Relaxed structures: amorphous Si40B36Al24 oxynitride with 50% N

A learned potential made each cell by melting and quenching, and DFT then relaxed it at 0 K.

A cell of the glass, with its volume free (Al10B15N29O28Si17), relaxed in r2SCAN+rVV10:
99
Lattice="10.6941 0 0 0 10.6941 0 0 0 10.6941" pbc="T T T"
Si 5.881 1.477 0.013
O 8.947 2.157 0.028
N 7.061 6.26 0.077
N 4.689 0.256 0.152
Al 8.001 7.848 0.451
B 1.553 3.917 0.845
N 2.6 4.971 0.812
N 0.187 0.152 0.988
B 6.118 5.972 1.004
N 6.702 8.944 1.029
O 7.886 4.154 1.058
Si 8.128 2.579 1.369
N 6.51 1.945 1.549
N 9.227 7.324 1.661
N 1.061 3.184 1.907
O 3.162 7.393 1.897
Si 3.477 5.836 2.01
N 5.194 5.75 1.963
Al 4.112 10.684 1.997
Al 10.667 1.662 2.068
B 6.067 9.172 2.142
N 2.581 9.758 2.145
B 2.269 8.368 2.197
Si 0.906 9.99 2.276
B 10.453 7.266 2.434
N 0.815 8.24 2.479
N 9.101 2.242 2.638
B 8.828 6.299 2.639
B 5.844 1.931 2.922
N 4.448 1.521 2.962
O 7.653 5.908 3.128
N 5.252 9.553 3.111
N 10.152 5.984 3.236
N 0.442 0.391 3.548
Al 1.507 3.948 3.515
O 2.826 5.304 3.477
Al 6.049 5.915 3.732
N 6.596 2.254 4.166
Al 8.405 2.547 4.195
Si 3.616 1.663 4.434
N 2.729 3.073 4.542
O 5.904 7.413 4.564
Si 5.801 8.993 4.64
O 5.113 4.782 4.688
O 7.357 9.694 4.658
Si 9.87 5.246 4.759
O 8.816 4.048 4.926
Si 1.152 0.184 5
Si 3.57 4.508 4.973
N 2.781 0.203 5.062
O 0.612 4.425 5.076
O 8.868 0.991 5.249
B 7.646 0.114 5.304
Si 6.123 2.054 5.826
N 4.551 1.589 5.87
O 9.623 6.372 5.878
N 4.973 9.425 6.095
Si 3.942 0.084 6.392
N 7.052 0.728 6.489
N 2.977 4.917 6.52
B 8.398 1.221 6.641
N 0.485 10.64 6.58
Al 1.272 4.193 6.806
O 6.452 3.203 6.937
B 0.396 9.309 7.003
O 4.341 7.123 7.289
N 0.315 8.09 7.347
Si 10.121 6.656 7.394
O 6.909 7.943 7.374
Si 5.32 8.393 7.442
N 9.157 1.574 7.718
Si 0.138 1.218 7.769
N 1.168 2.553 7.8
Si 3.836 5.687 7.764
O 3.404 0.104 7.874
N 0.221 5.249 7.969
O 8.821 6.93 8.343
Si 6.175 3.697 8.447
O 5.099 4.872 8.362
B 7.831 7.861 8.368
O 5.125 9.019 8.903
O 7.592 4.222 9.023
B 1.719 2.764 9.146
O 2.92 5.834 9.132
O 10.556 0.454 9.286
B 0.069 4.821 9.312
Al 8.748 1.072 9.447
O 7.807 8.673 9.503
Al 3.244 0.314 9.588
O 5.622 2.622 9.563
O 2.54 1.961 9.809
O 7.084 0.53 9.874
N 1.263 4.03 9.941
O 1.843 10.047 9.999
B 2.408 5.078 10.098
Al 6.169 9.657 10.106
O 9.74 5.129 10.177
Si 8.129 4.936 10.368
B 0.712 10.636 10.38

A cell of the glass, with its volume free (Al10B16N28O29Si16), relaxed in r2SCAN+rVV10:
99
Lattice="10.4203 0 0 0 10.4203 0 0 0 10.4203" pbc="T T T"
O 3.322 8.407 0.024
B 3.478 7.089 0.194
Si 6.659 2.966 0.436
B 0.138 4.062 0.482
N 1.462 4.715 0.479
O 3.746 0.487 0.653
O 6.765 6.951 0.845
O 7.645 1.921 1.097
O 3.704 3.949 1.128
Al 9.294 1.542 1.255
N 10.273 3.039 1.407
B 2.452 4.336 1.433
O 3.555 6.615 1.525
B 8.033 7.239 1.471
N 6.055 4.113 1.589
N 8.676 8.518 1.565
Si 6.762 5.624 1.883
O 1.68 0.141 2.149
B 4.688 3.889 2.105
N 8.444 5.975 2.053
Si 3.297 10.37 2.09
B 8.424 9.565 2.456
N 9.327 0.388 2.836
O 2.045 4.255 2.802
Si 3.235 7.389 2.965
N 3.843 8.984 2.976
Al 0.475 3.305 3.069
O 1.609 7.383 3.092
O 7.217 9.79 3.083
O 6.179 6.139 3.312
O 4.174 0.754 3.35
Si 0.661 0.323 3.456
N 4.308 3.627 3.474
Al 9.087 5.957 3.706
B 2.975 3.913 3.885
B 0.758 8.04 3.936
O 9.847 4.355 3.971
B 4.372 9.843 4.043
Si 7.853 0.549 4.061
N 1.019 1.867 4.059
N 6.819 1.862 4.342
Al 4.966 2.115 4.312
B 5.365 6.367 4.331
N 3.915 6.554 4.298
N 0.85 9.395 4.445
N 9.98 7.363 4.459
N 2.295 3.721 5.176
B 1.63 2.363 5.271
O 4.851 9.75 5.271
N 8.454 10.18 5.44
N 8.422 5.72 5.506
Al 9.786 8.984 5.456
O 8.869 2.807 5.651
Si 9.495 4.328 5.68
B 4.139 6.314 5.745
N 5.622 6.341 5.76
O 4.37 1.876 5.903
Si 7.259 2.483 5.907
B 9.894 6.641 5.863
N 0.385 5.473 6.052
O 6.608 3.915 6.348
Si 1.914 4.892 6.409
Si 6.951 5.503 6.432
O 1.49 1.809 6.488
Al 5.112 0.525 6.675
N 3.258 5.871 6.794
N 9.752 7.776 6.924
Si 7.864 0.006 7.021
N 6.83 1.313 7.057
O 9.347 4.077 7.556
N 6.929 9.112 7.663
O 3.624 7.987 7.755
O 9.254 0.134 7.899
Al 8.047 7.686 7.91
N 7.49 5.954 8.034
B 3.488 6.69 8.03
Al 1.905 2.366 8.062
N 1.476 4.238 8.103
B 0.015 4.19 8.434
Si 0.196 8.038 8.45
N 4.756 10.292 8.563
N 1.15 9.453 8.719
Si 8.304 4.689 8.845
B 6.128 9.63 8.797
O 3.293 1.992 8.913
O 0.922 6.692 8.933
Al 3.094 9.181 8.884
Si 0.031 0.339 8.97
O 0.592 1.814 9.038
O 9.145 8.131 9.303
Si 1.874 5.428 9.411
N 3.41 6.149 9.419
O 7.253 3.783 9.591
Si 4.368 1.152 9.708
N 9.815 4.493 9.688
O 6.714 9.691 10.017
O 5.486 2.128 10.212
O 9.572 0.249 10.412
Al 8.376 9.325 10.385

A cell of the glass, with its volume free (Al10B14N28O28Si17), relaxed in r2SCAN+rVV10:
97
Lattice="10.2343 0 0 0 10.2343 0 0 0 10.2343" pbc="T T T"
Si 8.096 5.881 0.151
O 0.172 9.222 0.247
N 8.573 7.56 0.253
O 1.803 3.523 0.428
O 2.923 8.752 0.424
O 4.802 3.951 0.529
B 9.914 7.815 0.642
B 10.077 0.319 0.668
Al 1.405 5.355 1.077
O 0.599 6.975 1.136
B 4.068 8.763 1.13
N 4.889 9.979 1.206
O 8.045 5.306 1.684
O 4.626 7.698 1.784
O 7.437 0.16 2.003
Al 1.552 2.747 2.004
Si 4.279 4.305 2.016
N 9.799 0.372 2.067
N 3.101 5.512 2.113
O 1.751 1.052 2.439
Si 5.908 0.176 2.521
O 3.36 2.954 2.547
N 0.396 4.236 2.495
B 8.595 0.131 2.729
Si 8.857 4.329 2.672
B 0.807 0.156 2.811
N 5.527 1.801 2.866
Si 3.823 6.852 2.92
B 6.429 2.93 2.968
N 5.668 4.207 3.022
N 7.928 2.906 3.077
B 4.145 2.013 3.251
O 2.745 7.957 3.434
B 1.445 8.006 3.845
N 0.801 9.338 3.851
O 5.89 9.581 3.915
N 8.664 10.036 4.138
N 4.901 6.379 4.173
O 0.76 6.872 4.194
O 3.569 1.397 4.287
Al 0.536 5.14 4.252
N 8.873 4.887 4.391
Si 5.619 4.76 4.659
B 9.882 9.515 4.699
Si 8.208 3.25 4.806
Si 7.238 9.481 4.9
N 7.41 7.809 5.084
Si 5.824 7.235 5.321
N 6.636 3.329 5.357
O 4.291 4.04 5.519
N 1.43 4.066 5.498
B 3.148 1.341 5.571
Al 8.226 6.219 5.563
O 9.436 2.526 5.653
N 1.695 1.274 5.897
O 6.433 5.726 5.884
O 2.902 6.226 6.069
Si 2.868 4.626 6.171
O 2.388 8.787 6.154
N 10.013 9.338 6.235
N 6.964 0.147 6.318
Si 0.731 2.696 6.287
N 4.932 8.19 6.4
Al 5.381 2.825 6.54
N 4.181 1.283 6.626
Si 3.388 7.636 6.717
Si 1.387 9.975 6.669
N 9.449 6.278 6.904
Al 5.324 9.929 6.881
Al 8.482 10.222 7.275
Si 9.774 7.87 7.395
O 3.044 3.97 7.628
O 9.103 1.344 8.095
N 0.752 2.865 8.13
N 5.704 3.617 8.212
N 8.572 8.686 8.234
N 1.795 0.003 8.288
Al 3.332 0.908 8.27
O 3.241 7.26 8.323
Al 10.211 5.601 8.44
N 0.852 7.514 8.49
B 2.031 6.663 8.635
B 6.317 4.76 8.674
O 4.765 10.073 8.652
B 10.127 1.847 8.789
Si 2.094 3.673 8.988
N 1.725 5.388 9.211
O 3.495 2.316 9.312
N 6.772 5.75 9.372
B 8.001 8.5 9.491
Al 1.672 8.919 9.498
Si 5.047 2.889 9.604
O 9.321 5 9.765
O 6.958 9.339 9.804
Si 5.712 0.054 9.996
O 6.03 1.654 9.974
O 0.048 1.419 10.133

A cell of the glass, with its volume free (Al10B15N29O28Si17), relaxed in r2SCAN+rVV10:
99
Lattice="10.4693 0 0 0 10.4693 0 0 0 10.4693" pbc="T T T"
N 5.222 9.55 0.067
B 2.306 1.778 0.329
O 1.368 2.855 0.287
O 1.72 7.434 0.327
Si 10.172 2.644 0.45
N 1.939 0.399 0.539
B 0.639 6.631 0.451
Al 2.989 3.873 0.573
Al 8.852 5.561 0.613
O 5.389 7.073 0.56
Al 9.539 9.986 0.613
B 4.844 8.355 0.737
Al 3.858 10.456 0.903
O 8.085 9.221 1.173
O 0.474 5.625 1.345
B 2.494 7.617 1.437
O 7.385 2.732 1.629
N 3.592 8.585 1.599
B 1.236 0.407 1.908
N 9.969 2.868 2.119
N 0.165 9.996 2.131
N 2.955 4.266 2.311
N 8.403 5.194 2.343
B 6.366 2.427 2.49
O 5.32 3.268 2.543
O 4.293 0.526 2.622
Si 8.465 3.524 2.601
Al 1.649 5.43 2.693
N 1.742 1.468 2.81
N 2.285 7.124 2.78
Si 7.828 9.108 2.783
B 3.038 8.337 3.055
O 6.216 9.159 3.11
O 6.498 1.363 3.347
O 8.418 7.669 3.3
Si 0.553 2.542 3.44
Si 4.041 3.695 3.421
B 9.967 10.034 3.411
Si 5.562 0.078 3.58
N 8.597 10.363 3.616
Si 8.258 6.106 3.754
O 0.781 4.333 3.92
Al 2.995 0.77 3.97
N 2.921 9.321 4.043
O 8.194 3.112 4.112
O 3.643 2.482 4.531
N 6.76 5.944 4.547
O 4.448 4.793 4.58
O 0.23 9.815 4.578
Al 8.574 1.482 4.719
N 10.448 1.788 4.831
B 5.348 5.773 4.861
B 0.318 5.187 4.984
N 9.48 5.763 5.045
B 0.622 0.553 5.134
O 5.184 0.091 5.151
B 2.128 9.271 5.222
N 1.923 0.266 5.734
B 6.656 6.665 5.8
O 1.288 5.564 5.877
N 5.211 6.76 5.93
O 1.775 8.195 5.955
Al 4.217 2.892 6.263
O 8.176 1.362 6.384
O 5.92 2.71 6.491
Si 9.157 6.123 6.723
N 7.666 6.971 6.735
Si 4.937 0.02 6.796
Si 1.503 6.903 6.849
B 2.359 0.749 7.038
O 4.174 9.065 7.028
N 3.754 1.207 7.084
Si 6.98 1.803 7.335
Si 4.464 7.485 7.263
N 3.278 3.729 7.588
O 8.927 4.75 7.61
N 10.373 7.077 7.562
N 3 6.655 7.709
N 6.228 0.295 7.856
B 7.252 7.637 7.929
N 1.696 1 8.273
N 5.832 7.61 8.419
Si 3.374 5.129 8.484
Al 3.213 2.186 8.584
O 7.464 2.774 8.606
N 8.067 8.387 8.797
Si 8.147 4.19 8.933
Si 9.732 8.023 8.894
O 4.924 5.249 9.047
Al 6.434 9.431 9.159
Si 0.757 0.314 9.475
N 0.074 9.275 9.577
Si 5.953 6.314 9.679
N 7.43 5.474 9.837
O 2.542 5.038 9.869
N 9.892 1.165 10.218
O 9.355 3.934 10.182
O 9.899 6.838 10.219
N 3.619 2.169 10.438

A cell of the glass, with its volume free (Al10B16N28O29Si16), relaxed in r2SCAN+rVV10:
99
Lattice="10.3983 0 0 0 10.3983 0 0 0 10.3983" pbc="T T T"
Al 9.375 7.858 0.041
O 9.062 5.958 0.103
Al 2.83 4.554 0.317
B 6.323 7.911 0.329
O 2.773 6.597 0.383
Al 9.868 4.409 0.537
O 1.096 5.176 0.549
N 7.678 7.692 0.623
B 1.366 6.567 0.674
N 4.709 4.536 0.836
B 7.917 6.309 0.822
Si 1.668 1.821 0.919
N 0.578 7.688 0.982
Si 3.731 7.919 0.962
N 5.156 1.71 1.188
N 7.912 1.796 1.186
O 0.14 2.386 1.25
N 5.288 7.397 1.169
O 1.672 0.163 1.342
N 2.689 3.017 1.513
N 7.235 5.447 1.746
Si 4.356 3.115 1.814
Al 5.48 5.798 1.917
Si 6.532 1.118 2.035
Al 1.309 8.95 2.089
Si 9.298 1.756 2.171
O 9.464 4.629 2.282
N 2.976 8.273 2.416
N 6.602 9.891 2.418
O 9.708 0.213 2.619
B 8.176 5.107 2.72
B 6.582 9.014 3.356
O 6.467 1.832 3.493
N 4.82 3.63 3.502
O 4.334 6.033 3.451
O 9.214 2.467 3.582
O 0.547 9.066 3.74
Si 3.315 7.432 3.806
B 10.208 10.263 3.84
Al 9.594 4.075 4.05
N 8.122 5.202 4.143
B 5.727 2.71 4.194
B 4.55 4.841 4.265
O 1.949 6.815 4.396
N 6.617 8.085 4.404
Al 7.998 6.862 4.778
O 0.705 4.06 4.882
N 4.141 8.501 4.93
O 10.184 0.486 5.017
Al 0.702 7.835 5.062
B 5.498 8.05 5.356
O 5.85 2.623 5.546
O 2.807 0.748 5.643
O 4.712 5.01 5.591
N 9.482 7.333 5.692
O 8.024 1.795 5.875
B 0.981 3.29 5.937
Si 3.21 9.563 5.945
B 6.712 1.644 6.011
O 1.842 8.66 6.245
Si 9.492 1.27 6.272
B 3.056 1.925 6.456
N 2.348 3.162 6.463
O 6.23 0.521 6.642
N 5.62 7.349 6.626
N 10.286 2.678 6.765
Si 4.653 5.941 6.966
O 4.079 1.847 7.349
O 9.182 5.11 7.3
N 2.976 6.012 7.331
Si 9.333 6.736 7.29
O 4.055 9.647 7.341
O 9.505 0.09 7.37
Si 4.988 0.573 7.67
Al 1.998 7.509 7.709
Si 2.511 4.343 7.785
Si 9.9 3.821 8.021
O 7.976 7.287 8.018
N 0.234 7.341 8.205
Si 6.371 7.26 8.202
O 0.989 4.429 8.38
N 5.646 5.62 8.42
B 9.063 0.011 8.687
B 0.305 8.685 8.721
O 1.668 9.063 8.742
O 8.114 0.929 9.055
N 3.522 3.981 9.078
N 5.257 0.496 9.327
N 5.953 8.446 9.37
N 9.692 9.386 9.449
N 6.196 2.83 9.52
N 9.147 3.397 9.504
Si 5.167 4.274 9.475
O 1.901 1.486 9.736
B 4.958 9.478 9.673
Si 7.871 2.32 9.874
Al 2.268 10.201 9.954
B 5.425 1.673 10.12
N 3.74 9.236 10.327

A cell of the glass, with its volume free (Al10B14N28O28Si17), relaxed in r2SCAN+rVV10:
97
Lattice="10.2251 0 0 0 10.2251 0 0 0 10.2251" pbc="T T T"
B 2.429 1.245 0.106
N 8.62 9.793 0.082
O 1.944 2.521 0.157
B 8.4 6.451 0.432
Si 1.626 8.917 0.516
Si 7.161 0.095 0.749
B 4.699 3.12 0.711
N 2.364 7.285 0.715
Si 9.247 8.405 0.776
N 5.855 3.956 0.91
O 6.185 8.921 0.921
N 2.46 0.112 1.047
O 0.671 5.317 1.048
Si 3.979 6.674 1.119
N 8.124 7.33 1.506
O 0.394 8.646 1.602
O 4.32 2.286 1.719
O 3.328 5.296 1.746
Si 1.834 5.998 1.912
O 7.481 0.6 2.236
B 6.435 3.712 2.236
O 7.675 3.167 2.404
O 4.657 7.491 2.379
Al 6.556 7.631 2.433
B 2.297 0.151 2.483
N 2.097 1.349 3.19
Si 8.04 1.79 3.246
O 2.56 9.186 3.215
Al 3.831 1.858 3.317
O 9.649 1.831 3.395
N 5.751 4.083 3.457
O 1.635 6.257 3.461
Al 4.286 8.755 3.728
N 7.15 6.188 3.819
O 4.731 0.387 4.021
N 6.256 8.615 4.002
Si 0.761 1.388 4.227
B 4.545 4.334 4.159
B 8.576 6.429 4.167
O 3.488 3.372 4.316
B 6.667 4.875 4.333
O 9.591 5.524 4.34
N 7.157 1.427 4.624
N 8.546 7.743 4.737
Si 6.284 10.213 4.731
B 7.015 7.509 4.791
O 0.506 10.104 4.792
O 4.486 5.395 4.948
Si 0.838 6.028 4.859
Al 1.889 9.062 5.059
N 3.596 8.077 5.262
O 0.611 7.597 5.454
N 1.219 2.37 5.588
O 6.994 4.434 5.571
Si 2.422 3.532 5.729
B 9.471 8.076 5.74
Al 4.642 6.753 5.949
N 1.73 5.109 5.967
N 6.488 7.123 6.217
O 9.109 2.276 6.263
N 6.697 9.904 6.384
Al 7.525 1.479 6.48
B 0.146 1.967 6.618
B 3.187 8.167 6.7
O 3.527 3.513 6.903
Al 7.174 5.463 6.946
N 2.448 9.378 6.858
N 9.003 8.385 7.107
Si 7.201 8.485 7.081
N 3.534 6.881 7.403
Si 2.239 5.779 7.556
O 8.729 5.77 7.559
N 0.498 1.126 7.726
N 5.873 1.905 7.718
Al 4.866 3.399 7.985
Si 1.735 0.025 8.074
Si 9.559 7.042 8.096
N 0.968 6.72 8.159
O 8.09 1.22 8.314
O 6.068 4.789 8.271
O 6.94 8.063 8.666
Al 4.772 0.648 8.841
B 6.816 1.483 8.76
Al 9.541 0.25 8.864
O 2.972 0.888 8.999
N 2.011 4.723 9.035
O 4.601 9.132 9.033
N 0.918 9.408 9.305
N 4.063 3.355 9.638
B 2.634 3.542 9.657
Si 0.977 5.967 9.728
Si 5.695 8.189 9.688
Si 6.153 5.119 9.946
N 9.545 7.011 9.87
N 6.216 1.04 9.968
O 7.727 5.403 10.158
N 5.24 6.594 10.211
